Relaxed structures from a DFT study of these cases:
- tetrakis(dimethylamido)molybdenum adsorbed on a full inhibitor layer of bis(dimethylamino)dimethylsilane (bound by SiMe2(NMe2)2 → SiC4H12N* + C2H6N*; 1.3 per nm²) on bare W(110)
- the reaction Mo(NMe2)4 → C8H23MoN4* + H* (by C-H scission; Mo(NMe2)4 = tetrakis(dimethylamido)molybdenum) at a full inhibitor layer of bis(dimethylamino)dimethylsilane (bound by SiMe2(NMe2)2 → SiC4H12N* + C2H6N*; 1.3 per nm²) on bare W(110)
- the reaction Mo(NMe2)4 → Mo(NMe2)3* + NMe2* (Mo(NMe2)4 = tetrakis(dimethylamido)molybdenum) at a full inhibitor layer of bis(dimethylamino)dimethylsilane (bound by SiMe2(NMe2)2 → SiC4H12N* + C2H6N*; 1.3 per nm²) on bare W(110)
- the reaction [C4H12NSi]* + Mo(NMe2)4 → NMe2* + [C4H12NSi]Mo(NMe2)3* (Mo(NMe2)4 = tetrakis(dimethylamido)molybdenum) at a full inhibitor layer of bis(dimethylamino)dimethylsilane (bound by SiMe2(NMe2)2 → SiC4H12N* + C2H6N*; 1.3 per nm²) on bare W(110)
- tetrakis(dimethylamido)molybdenum adsorbed on a full inhibitor layer of bis(dimethylamino)dimethylsilane (bound by SiMe2(NMe2)2 → SiC4H12N* + C2H6N*; 1.3 per nm²), less one molecule per cell, on bare W(110)
- the reaction Mo(NMe2)4 → Mo(NMe2)3* + NMe2* (Mo(NMe2)4 = tetrakis(dimethylamido)molybdenum) at a full inhibitor layer of bis(dimethylamino)dimethylsilane (bound by SiMe2(NMe2)2 → SiC4H12N* + C2H6N*; 1.3 per nm²), less one molecule per cell, on bare W(110)

They can include metastable forms and reference structures, such as a clean host or a free molecule. Learned potentials proposed many of the starting structures, and made any amorphous part.

A slab (C20H60MoN8Si2W84), relaxed in r2SCAN+rVV10 with the first 42 atoms held:
175
Lattice="12.9382 0 0 -5.9863 11.47 0 0 0 30" pbc="T T F"
W 3.862 0.273 6
W 11.586 0.819 6
W 6.373 1.365 6
W 1.159 1.912 6
W 8.883 2.458 6
W 3.669 3.004 6
W -1.545 3.55 6
W 6.179 4.096 6
W 0.965 4.643 6
W 8.69 5.189 6
W 3.476 5.735 6
W -1.738 6.281 6
W 5.986 6.827 6
W 0.772 7.374 6
W 8.497 7.92 6
W 3.283 8.466 6
W -1.931 9.012 6
W 5.793 9.558 6
W 0.579 10.104 6
W -4.635 10.651 6
W 3.09 11.197 6
W 0 0 8.235
W 7.724 0.546 8.235
W 2.51 1.092 8.235
W 10.235 1.639 8.235
W 5.021 2.185 8.235
W -0.193 2.731 8.235
W 7.531 3.277 8.235
W 2.317 3.823 8.235
W 10.042 4.37 8.235
W 4.828 4.916 8.235
W -0.386 5.462 8.235
W 7.338 6.008 8.235
W 2.124 6.554 8.235
W -3.09 7.101 8.235
W 4.635 7.647 8.235
W -0.579 8.193 8.235
W 7.145 8.739 8.235
W 1.931 9.285 8.235
W -3.283 9.832 8.235
W 4.441 10.378 8.235
W -0.772 10.924 8.235
W 3.865 0.292 10.456
W 11.575 0.791 10.486
W 6.396 1.381 10.458
W 1.161 1.917 10.489
W 8.879 2.447 10.472
W 3.665 2.998 10.479
W -1.54 3.536 10.452
W 6.183 4.108 10.489
W 0.968 4.642 10.463
W 8.686 5.197 10.485
W 3.471 5.722 10.472
W -1.73 6.289 10.465
W 5.995 6.846 10.478
W 0.781 7.383 10.453
W 8.477 7.901 10.478
W 3.297 8.478 10.461
W -1.938 9.001 10.469
W 5.788 9.556 10.499
W 0.558 10.109 10.46
W -4.641 10.646 10.485
W 3.087 11.185 10.498
W -3.248 9.843 12.543
W 0.006 0.004 12.643
W 10.222 1.637 12.612
W -0.196 2.696 12.617
W 10.089 4.357 12.572
W 4.798 4.929 12.611
W -0.358 5.447 12.567
W 2.115 6.591 12.596
W 4.628 7.649 12.602
W 1.895 9.285 12.637
W -0.795 10.922 12.578
W 7.662 0.618 12.659
W 2.539 1.078 12.718
W 4.993 2.236 12.681
W 7.497 3.316 12.712
W 2.281 3.85 12.747
W 7.4 5.998 12.732
W -3.003 7.055 12.712
W -0.579 8.215 12.713
W 7.124 8.772 12.766
W 4.373 10.38 12.797
H -4.06 8.411 13.565
H 2.057 0.131 14.538
N 7.667 4.631 14.476
N -1.703 7.564 14.472
H 9.837 4.679 14.654
H -0.887 5.592 14.705
Si 3.556 2.403 14.842
H 6.157 9.311 14.761
C 7.134 9.847 14.784
H 9.795 1.425 14.88
Si 2.283 10.433 14.852
H 6.862 10.93 14.86
H 7.278 1.419 15.009
N 2.258 3.74 15.009
H 5.636 4.563 15.028
H -2.67 9.399 14.954
H 0.564 2.463 15.095
N 4.061 10.807 15.189
C 2.596 0.783 15.281
C 8.906 4.581 15.251
C -1.107 6.506 15.291
H 3.666 5.284 15.387
H 8.298 7.486 15.408
C -2.083 8.61 15.428
C 10.336 0.726 15.549
H 11.406 0.935 15.483
C 6.618 4.578 15.497
H 1.978 5.778 15.452
C 7.341 0.476 15.573
C 0.991 3.325 15.624
H 0.277 4.148 15.582
H 3.372 0.125 15.676
H 6.311 0.153 15.741
C 2.674 4.968 15.706
H 8.976 3.64 15.814
H -0.184 6.845 15.774
H -1.202 9.083 15.873
H 1.843 0.977 16.05
H 8.963 5.42 15.96
H 0.706 8.93 15.961
H 4.449 8.902 16.02
N 7.785 9.46 16.015
H 6.717 3.666 16.097
H -1.806 6.167 16.071
H 6.696 7.655 16.133
H 2.299 8.208 16.072
H 6.685 5.444 16.169
C 7.735 8.015 16.189
H -2.681 8.181 16.235
C 1.755 9.149 16.16
C 4.546 9.955 16.288
H 7.803 0.709 16.542
H 5.593 10.16 16.508
H 9.989 0.961 16.567
C 4.378 2.58 16.559
H 5.216 1.893 16.681
H 1.143 3.043 16.677
H 4.728 3.586 16.772
H 2.666 4.819 16.795
H 8.143 7.724 17.166
H 1.838 9.53 17.185
H 3.97 10.143 17.202
H 3.611 2.334 17.302
H -0.932 10.348 17.538
H 3.956 0.255 17.728
H 11.836 0.318 17.772
Mo -4.707 10.203 17.809
H -0.577 2 17.858
H 5.715 8.534 18.079
H -1.635 8.15 18.223
C -1.721 10.782 18.169
C -0.481 1.014 18.336
N -2.853 9.887 18.325
N 0.899 0.561 18.358
C -2.397 8.613 18.865
H 1.712 2.405 18.973
H -3.23 7.918 18.974
C 6.018 8.618 19.121
H -1.261 10.996 19.147
N 7.337 9.212 19.225
H 2.704 0.984 19.348
C 1.682 1.352 19.289
H 12.046 1.091 19.353
H 6.016 7.607 19.552
H 5.256 9.202 19.659
H -1.939 8.755 19.854
H 1.245 1.332 20.299
C 7.786 9.242 20.607
H -4.176 9.722 20.68
H 7.867 8.226 21.019
H 7.081 9.796 21.243

A slab (C20H60MoN8Si2W84), relaxed in r2SCAN+rVV10 with the first 42 atoms held:
175
Lattice="12.9382 0 0 -5.9863 11.47 0 0 0 30" pbc="T T F"
W 3.862 0.273 6
W 11.586 0.819 6
W 6.373 1.365 6
W 1.159 1.912 6
W 8.883 2.458 6
W 3.669 3.004 6
W -1.545 3.55 6
W 6.179 4.096 6
W 0.965 4.643 6
W 8.69 5.189 6
W 3.476 5.735 6
W -1.738 6.281 6
W 5.986 6.827 6
W 0.772 7.374 6
W 8.497 7.92 6
W 3.283 8.466 6
W -1.931 9.012 6
W 5.793 9.558 6
W 0.579 10.104 6
W -4.635 10.651 6
W 3.09 11.197 6
W 0 0 8.235
W 7.724 0.546 8.235
W 2.51 1.092 8.235
W 10.235 1.639 8.235
W 5.021 2.185 8.235
W -0.193 2.731 8.235
W 7.531 3.277 8.235
W 2.317 3.823 8.235
W 10.042 4.37 8.235
W 4.828 4.916 8.235
W -0.386 5.462 8.235
W 7.338 6.008 8.235
W 2.124 6.554 8.235
W -3.09 7.101 8.235
W 4.635 7.647 8.235
W -0.579 8.193 8.235
W 7.145 8.739 8.235
W 1.931 9.285 8.235
W -3.283 9.832 8.235
W 4.441 10.378 8.235
W -0.772 10.924 8.235
W -1.539 3.543 10.45
W 3.859 0.287 10.464
W 11.573 0.791 10.478
W 6.393 1.376 10.461
W 1.165 1.926 10.482
W 8.878 2.443 10.469
W 3.664 2.998 10.48
W 6.182 4.103 10.484
W 0.969 4.648 10.463
W 8.685 5.194 10.485
W 3.473 5.726 10.472
W -1.727 6.292 10.466
W 5.998 6.846 10.479
W 0.787 7.385 10.453
W 8.484 7.904 10.483
W 3.303 8.48 10.467
W -1.937 9.004 10.47
W 5.79 9.549 10.49
W 0.558 10.11 10.46
W -4.641 10.639 10.483
W 3.084 11.184 10.495
W 12.92 0.029 12.586
W 10.221 1.635 12.599
W -0.197 2.717 12.61
W 10.089 4.359 12.574
W 4.804 4.933 12.601
W -0.356 5.45 12.57
W 2.119 6.599 12.597
W 4.641 7.649 12.608
W 1.895 9.29 12.638
W -3.29 9.861 12.571
W -0.807 10.929 12.575
W 7.671 0.605 12.675
W 2.523 1.105 12.717
W 4.992 2.235 12.685
W 7.499 3.31 12.705
W 7.405 5.989 12.74
W -2.991 7.073 12.698
W -0.585 8.213 12.701
W 2.28 3.854 12.757
W 7.165 8.749 12.796
W 4.401 10.381 12.803
H 8.249 7.319 13.743
H 2.048 0.16 14.53
N 7.676 4.565 14.479
N -1.704 7.648 14.468
H 9.839 4.713 14.646
H 6.506 9.065 14.66
H -0.938 5.684 14.78
H 7.332 1.413 14.913
Si 3.548 2.406 14.856
H -2.833 9.394 14.928
C 7.5 9.64 14.872
Si 2.319 10.403 14.856
H 9.934 1.352 14.962
N 2.272 3.764 15.02
H 5.651 4.469 15.035
H 7.212 10.702 14.968
H 0.558 2.515 15.117
N 4.125 10.715 15.139
C 8.925 4.492 15.238
C 2.572 0.801 15.292
C -1.14 6.613 15.34
C -2.003 8.802 15.328
H 3.707 5.286 15.385
H -1.142 9.473 15.427
C 7.432 0.5 15.529
H 11.527 0.772 15.507
C 6.634 4.462 15.501
H 2.025 5.805 15.47
C 10.45 0.599 15.584
C 0.998 3.374 15.639
H 0.297 4.209 15.586
H 8.875 7.36 15.632
H 3.337 0.137 15.7
H 9.044 3.506 15.703
C 2.714 4.985 15.715
H 6.411 0.197 15.775
H -0.209 6.946 15.814
H 4.523 8.744 15.79
H 1.807 0.989 16.05
H 8.951 5.255 16.03
H 7.149 7.282 15.984
H 6.736 3.523 16.056
H -1.855 6.328 16.128
H 0.719 9.015 16.103
N 7.967 9.211 16.133
C 4.655 9.771 16.135
H 6.702 5.293 16.218
H 2.287 8.226 16.156
C 1.788 9.192 16.232
C 8.09 7.771 16.271
H -2.301 8.474 16.328
H 5.714 9.947 16.306
H 7.944 0.805 16.45
H 10.129 0.774 16.621
C 4.371 2.55 16.579
H 5.197 1.845 16.686
H 1.144 3.103 16.696
H 4.739 3.544 16.816
H 2.714 4.834 16.804
H 4.137 9.893 17.095
H 1.943 9.606 17.236
H 3.6 2.296 17.315
H 8.311 7.507 17.313
H -0.894 10.233 17.58
H 11.917 0.037 17.798
H 3.961 0.113 17.791
H -0.521 1.729 17.798
Mo -4.61 9.992 17.941
H 5.82 8.375 18.035
C -1.662 10.661 18.239
C 12.506 0.777 18.341
H -1.512 8.018 18.306
N 0.949 0.345 18.441
N -2.759 9.733 18.461
H 1.728 2.219 19.002
C -2.247 8.474 18.987
H -3.058 7.764 19.148
C 6.066 8.403 19.097
H -1.165 10.912 19.188
H 12.054 0.911 19.335
N 7.391 8.961 19.296
C 1.693 1.181 19.365
H 2.715 0.825 19.476
H 6.022 7.373 19.478
H 5.287 8.978 19.62
H -1.735 8.636 19.946
H 1.221 1.202 20.358
C 7.781 8.919 20.694
H -4.176 9.375 20.827
H 7.825 7.884 21.063
H 7.062 9.459 21.327

A slab (C12H36N4Si2W84), relaxed in r2SCAN+rVV10 with the first 42 atoms held:
138
Lattice="12.9382 0 0 -5.9863 11.47 0 0 0 25" pbc="T T F"
W 3.862 0.273 6
W 11.586 0.819 6
W 6.373 1.365 6
W 1.159 1.912 6
W 8.883 2.458 6
W 3.669 3.004 6
W -1.545 3.55 6
W 6.179 4.096 6
W 0.965 4.643 6
W 8.69 5.189 6
W 3.476 5.735 6
W -1.738 6.281 6
W 5.986 6.827 6
W 0.772 7.374 6
W 8.497 7.92 6
W 3.283 8.466 6
W -1.931 9.012 6
W 5.793 9.558 6
W 0.579 10.104 6
W -4.635 10.651 6
W 3.09 11.197 6
W 0 0 8.235
W 7.724 0.546 8.235
W 2.51 1.092 8.235
W 10.235 1.639 8.235
W 5.021 2.185 8.235
W -0.193 2.731 8.235
W 7.531 3.277 8.235
W 2.317 3.823 8.235
W 10.042 4.37 8.235
W 4.828 4.916 8.235
W -0.386 5.462 8.235
W 7.338 6.008 8.235
W 2.124 6.554 8.235
W -3.09 7.101 8.235
W 4.635 7.647 8.235
W -0.579 8.193 8.235
W 7.145 8.739 8.235
W 1.931 9.285 8.235
W -3.283 9.832 8.235
W 4.441 10.378 8.235
W -0.772 10.924 8.235
W 3.863 0.284 10.47
W 11.575 0.793 10.473
W 6.394 1.374 10.476
W 1.167 1.927 10.482
W 8.875 2.444 10.478
W 3.665 2.995 10.482
W -1.537 3.545 10.451
W 6.184 4.1 10.492
W 0.967 4.648 10.469
W 8.687 5.194 10.487
W 3.471 5.722 10.472
W -1.728 6.295 10.473
W 5.987 6.832 10.465
W 0.785 7.388 10.46
W 8.48 7.904 10.472
W 3.297 8.482 10.468
W -1.935 9.001 10.473
W 5.789 9.552 10.464
W 0.563 10.111 10.474
W -4.636 10.652 10.467
W 3.078 11.188 10.488
W 10.229 1.637 12.594
W -0.208 2.695 12.608
W 10.097 4.37 12.579
W 4.791 4.918 12.608
W -0.357 5.455 12.574
W 2.115 6.601 12.607
W 4.644 7.64 12.595
W 7.158 8.71 12.626
W -3.304 9.82 12.569
W -0.791 10.927 12.594
W 6.932 11.457 12.583
W 7.705 0.596 12.713
W 2.518 1.078 12.719
W 4.987 2.224 12.688
W 7.487 3.309 12.724
W 7.418 6.013 12.718
W -3.036 7.078 12.725
W -0.603 8.228 12.728
W 1.906 9.29 12.656
W 2.283 3.852 12.759
W 4.444 10.376 12.799
N 7.638 4.666 14.464
N -1.817 7.652 14.485
H 1.9 0.134 14.585
H 9.807 4.656 14.678
H -0.941 5.74 14.808
H -2.846 9.493 14.828
H 7.538 1.361 14.875
Si 3.469 2.353 14.852
Si 2.514 10.348 14.893
N 2.229 3.735 15.028
H 5.597 4.605 14.992
H 0.485 2.521 15.07
N 4.361 10.505 15.065
H 10.414 1.15 15.234
C 2.461 0.772 15.32
C 8.865 4.669 15.264
H 3.673 5.238 15.423
C -1.208 6.649 15.369
H 4.611 8.42 15.364
C -2.318 8.704 15.38
H 11.947 0.321 15.538
H 0.246 4.222 15.524
C 6.57 4.733 15.468
H 1.996 5.769 15.514
C 7.747 0.504 15.551
C 0.926 3.372 15.605
H 6.073 9.391 15.585
C 10.863 0.26 15.69
C 2.678 4.941 15.746
H 3.202 0.102 15.761
C 4.993 9.365 15.758
H 8.897 3.793 15.925
H 8.93 5.584 15.87
H -0.306 7.044 15.85
H -1.499 9.193 15.925
H 6.783 0.231 15.986
H 6.593 5.7 15.99
H 1.709 1.026 16.069
H -3.032 8.285 16.103
H 6.688 3.929 16.203
H -1.91 6.325 16.15
H 2.384 8.159 16.152
H 8.388 0.917 16.337
H 0.916 9.123 16.299
C 2.008 9.171 16.295
H 5.303 1.814 16.475
C 4.423 2.458 16.496
H 1.025 3.101 16.666
H 4.746 3.465 16.745
H 10.649 0.265 16.769
H 2.676 4.771 16.831
H 4.791 9.41 16.836
H 3.756 2.109 17.291
H 2.338 9.546 17.271

A slab (C14H42MoN6SiW84), relaxed in r2SCAN+rVV10 with the first 42 atoms held:
148
Lattice="12.9382 0 0 -5.9863 11.47 0 0 0 27.5" pbc="T T F"
W 3.862 0.273 6
W 11.586 0.819 6
W 6.373 1.365 6
W 1.159 1.912 6
W 8.883 2.458 6
W 3.669 3.004 6
W -1.545 3.55 6
W 6.179 4.096 6
W 0.965 4.643 6
W 8.69 5.189 6
W 3.476 5.735 6
W -1.738 6.281 6
W 5.986 6.827 6
W 0.772 7.374 6
W 8.497 7.92 6
W 3.283 8.466 6
W -1.931 9.012 6
W 5.793 9.558 6
W 0.579 10.104 6
W -4.635 10.651 6
W 3.09 11.197 6
W 0 0 8.235
W 7.724 0.546 8.235
W 2.51 1.092 8.235
W 10.235 1.639 8.235
W 5.021 2.185 8.235
W -0.193 2.731 8.235
W 7.531 3.277 8.235
W 2.317 3.823 8.235
W 10.042 4.37 8.235
W 4.828 4.916 8.235
W -0.386 5.462 8.235
W 7.338 6.008 8.235
W 2.124 6.554 8.235
W -3.09 7.101 8.235
W 4.635 7.647 8.235
W -0.579 8.193 8.235
W 7.145 8.739 8.235
W 1.931 9.285 8.235
W -3.283 9.832 8.235
W 4.441 10.378 8.235
W -0.772 10.924 8.235
W 0.577 10.108 10.416
W 3.859 0.28 10.484
W 11.564 0.79 10.483
W 6.375 1.374 10.493
W 1.147 1.913 10.457
W 8.877 2.455 10.477
W 3.651 2.976 10.49
W -1.544 3.545 10.455
W 6.174 4.08 10.51
W 0.971 4.653 10.457
W 8.68 5.184 10.476
W 3.477 5.727 10.472
W -1.736 6.285 10.45
W 5.991 6.83 10.464
W 0.783 7.383 10.466
W 8.5 7.936 10.479
W 3.306 8.478 10.483
W -1.927 9.027 10.465
W 5.796 9.551 10.49
W -4.627 10.676 10.485
W 3.082 11.19 10.48
W -0.231 2.745 12.544
W 7.729 0.575 12.619
W 10.211 1.644 12.609
W 2.304 3.86 12.63
W 10.083 4.385 12.611
W 4.791 4.898 12.587
W -0.389 5.478 12.603
W 2.098 6.565 12.637
W -3.059 7.082 12.584
W 4.666 7.629 12.646
W -0.567 8.189 12.604
W 7.17 8.713 12.623
W 1.928 9.278 12.637
W -0.748 10.928 12.611
W 6.924 11.426 12.625
W 7.509 3.298 12.737
W 7.422 5.996 12.682
W 2.468 1.102 12.773
W -3.218 9.811 12.822
W 4.432 10.368 12.838
W 5.02 2.145 12.897
N 7.731 4.696 14.467
H 9.867 4.201 14.649
H -5.338 11.205 14.723
H 2.547 3.432 14.802
H 4.807 6.939 14.812
Mo 3.808 0.201 14.861
N 1.971 1.379 14.865
Si 3.059 8.912 14.865
H -0.82 8.962 14.944
N -2.879 9.527 14.948
H 0.784 3.12 14.952
N 5.136 1.936 15.088
H 5.744 5.01 15.104
H -1.978 7.606 15.091
N 4.311 10.273 15.133
H 6.664 0.48 15.17
H -0.113 1.289 15.215
C 9.006 4.668 15.187
H 8.792 0.274 15.294
C 0.784 0.665 15.315
C 1.785 2.772 15.259
C 3.976 7.338 15.431
C -1.784 8.651 15.385
H 7.202 2.128 15.541
H 4.197 3.797 15.545
C 6.759 5.108 15.483
H 9.319 5.661 15.53
H 3.246 6.526 15.503
H 5.975 9.028 15.485
H -4.927 9.605 15.468
H 10.428 0.856 15.61
C 6.379 1.412 15.673
C 9.741 0.013 15.758
H 6.921 6.159 15.759
H -4.148 8.071 15.794
C -4.004 9.16 15.817
C 5.446 9.851 15.961
C 4.629 2.94 16.053
H 8.922 4.001 16.06
H 6.128 10.685 16.102
H 1.862 2.952 16.34
H 1.182 8.282 16.343
C 1.881 9.122 16.339
H 1.303 10.043 16.268
H 0.855 0.326 16.355
H 6.866 4.506 16.394
H 4.417 7.497 16.421
H -1.669 8.665 16.473
H 6.25 1.21 16.742
H 3.894 2.492 16.717
H 5.441 3.3 16.68
H 3.602 11.331 16.835
N 3.679 0.141 16.944
H -3.816 9.475 16.852
H -0.558 10.429 16.945
H 5.1 9.54 16.956
H 2.427 9.122 17.289
H 2.071 1.386 17.495
C -1.292 10.853 17.633
C 2.802 0.711 17.931
H -1.714 10.017 18.22
H 5.254 0.009 18.35
H -3.74 11.405 18.489
H 3.363 1.285 18.69

A slab (C14H42MoN6SiW84), relaxed in r2SCAN+rVV10 with the first 42 atoms held:
148
Lattice="12.9382 0 0 -5.9863 11.47 0 0 0 27.5" pbc="T T F"
W 3.862 0.273 6
W 11.586 0.819 6
W 6.373 1.365 6
W 1.159 1.912 6
W 8.883 2.458 6
W 3.669 3.004 6
W -1.545 3.55 6
W 6.179 4.096 6
W 0.965 4.643 6
W 8.69 5.189 6
W 3.476 5.735 6
W -1.738 6.281 6
W 5.986 6.827 6
W 0.772 7.374 6
W 8.497 7.92 6
W 3.283 8.466 6
W -1.931 9.012 6
W 5.793 9.558 6
W 0.579 10.104 6
W -4.635 10.651 6
W 3.09 11.197 6
W 0 0 8.235
W 7.724 0.546 8.235
W 2.51 1.092 8.235
W 10.235 1.639 8.235
W 5.021 2.185 8.235
W -0.193 2.731 8.235
W 7.531 3.277 8.235
W 2.317 3.823 8.235
W 10.042 4.37 8.235
W 4.828 4.916 8.235
W -0.386 5.462 8.235
W 7.338 6.008 8.235
W 2.124 6.554 8.235
W -3.09 7.101 8.235
W 4.635 7.647 8.235
W -0.579 8.193 8.235
W 7.145 8.739 8.235
W 1.931 9.285 8.235
W -3.283 9.832 8.235
W 4.441 10.378 8.235
W -0.772 10.924 8.235
W 0.579 10.109 10.414
W 3.861 0.279 10.487
W 11.564 0.791 10.485
W 6.373 1.372 10.495
W 1.147 1.913 10.456
W 8.876 2.455 10.476
W 3.651 2.976 10.488
W -1.546 3.548 10.454
W 6.172 4.078 10.511
W 0.97 4.652 10.458
W 8.68 5.184 10.476
W 3.477 5.724 10.471
W -1.737 6.285 10.453
W 5.99 6.83 10.464
W 0.784 7.381 10.464
W 8.499 7.934 10.478
W 3.307 8.477 10.481
W -1.927 9.026 10.464
W 5.799 9.555 10.491
W -4.628 10.676 10.481
W 3.083 11.191 10.479
W -0.233 2.753 12.544
W 7.729 0.575 12.621
W 10.205 1.644 12.607
W 2.301 3.862 12.627
W 10.078 4.384 12.608
W 4.79 4.896 12.59
W -0.392 5.481 12.613
W 2.097 6.565 12.637
W -3.054 7.088 12.597
W 4.665 7.628 12.636
W -0.561 8.179 12.594
W 7.168 8.711 12.624
W 1.935 9.275 12.63
W -0.743 10.921 12.619
W 6.916 11.436 12.639
W 7.503 3.297 12.736
W 7.421 5.998 12.681
W 2.469 1.104 12.755
W -3.23 9.809 12.801
W 4.433 10.367 12.839
W 5.014 2.147 12.901
N 7.713 4.701 14.464
H -0.063 0.869 14.566
H 9.843 4.195 14.648
H 2.418 3.484 14.808
Mo 3.805 0.161 14.862
N 1.988 1.387 14.851
H 0.678 3.04 14.932
H 4.738 6.964 14.875
H -1.151 8.343 14.898
Si 3.03 8.953 14.885
N -2.902 9.567 14.928
H 6.797 0.615 15.124
N 5.148 1.926 15.088
H 5.716 4.986 15.089
N 4.331 10.274 15.131
C 0.826 0.611 15.24
C 1.7 2.759 15.242
C 8.988 4.674 15.185
H -0.816 10.038 15.167
H -4.958 11.021 15.231
H 8.882 0.346 15.303
H 8.039 9.146 15.432
C -1.583 9.235 15.409
H 4.143 3.759 15.519
C 6.728 5.087 15.478
H 9.309 5.668 15.517
H 3.152 6.558 15.51
C 3.896 7.361 15.477
H 5.944 8.959 15.464
H 10.545 0.848 15.614
H 7.194 2.291 15.559
C 6.436 1.502 15.656
C 9.819 0.038 15.762
H 6.877 6.135 15.774
C -3.899 8.99 15.831
H -3.755 7.904 15.896
C 5.465 9.813 15.941
C 4.577 2.909 16.04
H 8.902 4.016 16.065
H 6.192 10.612 16.052
H 0.431 0.895 16.225
H 1.303 10.175 16.24
H 1.755 2.925 16.328
H 1.112 8.42 16.34
C 1.842 9.234 16.337
H 6.83 4.468 16.379
H 4.301 7.499 16.486
H -1.567 9.058 16.486
H 6.327 1.25 16.716
H 3.825 2.435 16.667
H 5.349 3.287 16.707
H -3.818 9.428 16.834
H 3.678 11.36 16.839
H 5.129 9.53 16.947
N 3.708 0.13 16.985
H 1.907 1.164 17.347
H 2.367 9.228 17.299
H -0.366 10.723 17.269
C -1.224 11.086 17.832
C 2.677 0.611 17.871
H -3.807 11.262 18.424
H 5.131 0.391 18.528
H -1.573 10.253 18.471
H 3.091 1.283 18.644

A slab (C6H18N2SiW84), relaxed in r2SCAN+rVV10 with the first 42 atoms held:
111
Lattice="12.9382 0 0 -5.9863 11.47 0 0 0 25" pbc="T T F"
W 3.862 0.273 6
W 11.586 0.819 6
W 6.373 1.365 6
W 1.159 1.912 6
W 8.883 2.458 6
W 3.669 3.004 6
W -1.545 3.55 6
W 6.179 4.096 6
W 0.965 4.643 6
W 8.69 5.189 6
W 3.476 5.735 6
W -1.738 6.281 6
W 5.986 6.827 6
W 0.772 7.374 6
W 8.497 7.92 6
W 3.283 8.466 6
W -1.931 9.012 6
W 5.793 9.558 6
W 0.579 10.104 6
W -4.635 10.651 6
W 3.09 11.197 6
W 0 0 8.235
W 7.724 0.546 8.235
W 2.51 1.092 8.235
W 10.235 1.639 8.235
W 5.021 2.185 8.235
W -0.193 2.731 8.235
W 7.531 3.277 8.235
W 2.317 3.823 8.235
W 10.042 4.37 8.235
W 4.828 4.916 8.235
W -0.386 5.462 8.235
W 7.338 6.008 8.235
W 2.124 6.554 8.235
W -3.09 7.101 8.235
W 4.635 7.647 8.235
W -0.579 8.193 8.235
W 7.145 8.739 8.235
W 1.931 9.285 8.235
W -3.283 9.832 8.235
W 4.441 10.378 8.235
W -0.772 10.924 8.235
W 3.86 0.272 10.471
W 11.578 0.802 10.484
W 6.383 1.373 10.476
W 1.154 1.912 10.47
W 8.884 2.455 10.468
W 3.666 2.997 10.461
W -1.54 3.551 10.467
W 6.186 4.103 10.48
W 0.967 4.642 10.472
W 8.681 5.185 10.483
W 3.475 5.74 10.474
W -1.736 6.285 10.463
W 5.989 6.833 10.472
W 0.779 7.377 10.473
W 8.488 7.913 10.476
W 3.294 8.482 10.489
W -1.929 9.013 10.469
W 5.788 9.551 10.48
W 0.567 10.11 10.454
W -4.634 10.652 10.472
W 3.083 11.194 10.473
W 0.026 0.007 12.622
W 7.724 0.578 12.623
W 2.52 1.094 12.639
W 10.229 1.665 12.612
W 5.001 2.173 12.628
W -0.181 2.723 12.64
W 2.301 3.815 12.635
W 10.08 4.379 12.608
W 4.789 4.89 12.582
W -0.381 5.465 12.634
W 2.098 6.564 12.637
W -3.075 7.096 12.628
W -0.574 8.187 12.635
W 7.171 8.722 12.619
W -3.273 9.828 12.63
W -0.752 10.916 12.623
W 7.499 3.292 12.715
W 7.382 5.99 12.716
W 4.663 7.639 12.688
W 1.921 9.284 12.656
W 4.448 10.41 12.782
N 7.452 4.626 14.464
H 5.336 4.547 14.838
H 9.58 4.713 14.806
H 5.092 7.002 14.768
Si 3.331 9.001 14.822
N 4.468 10.463 15.039
H 8.797 0.291 15.298
H 6.279 9.396 15.303
H 10.389 1.069 15.424
C 6.298 4.532 15.376
C 8.625 4.659 15.355
C 4.351 7.512 15.424
H 6.401 11.147 15.527
C 9.815 0.163 15.666
H 3.655 6.735 15.745
C 5.765 10.27 15.704
H 6.313 3.588 15.935
H 8.655 3.76 15.983
H 8.609 5.552 15.993
H 6.302 5.369 16.084
H 1.361 9.987 16.056
H 1.443 8.234 16.193
C 2.041 9.148 16.197
H 4.948 7.84 16.281
H 9.789 0.046 16.757
H 5.631 10.152 16.787
H 2.539 9.238 17.169
